Relaxed structures from a DFT study of these cases:
- the reaction Al* + 3 F* → Al vacancy + AlF3(g) at a top Al atom (originally bonded to 3 O and 3 F) on fluorinated α-Al2O3(0001), with 15.3 F per nm²
- the reaction Al* + 3 F* + 2 CO(g) → Al vacancy + AlF3(CO)2(g) at a top Al atom (originally bonded to 3 O and 3 F) on fluorinated α-Al2O3(0001), with 15.3 F per nm²

They can include metastable forms and reference structures, such as a clean host or a free molecule. Learned potentials proposed many of the starting structures, and made any amorphous part.

A molecule (1 Al, 2 C, 3 F and 2 O atoms), relaxed in r2SCAN+rVV10:
8
pbc="F F F"
Al -0.002 0.001 0.001
F -1.139 -1.029 -0.63
F -0.443 1.129 1.135
F 1.576 -0.098 -0.5
C -0.427 1.478 -1.637
O -0.635 2.212 -2.455
C 0.427 -1.478 1.636
O 0.642 -2.216 2.449
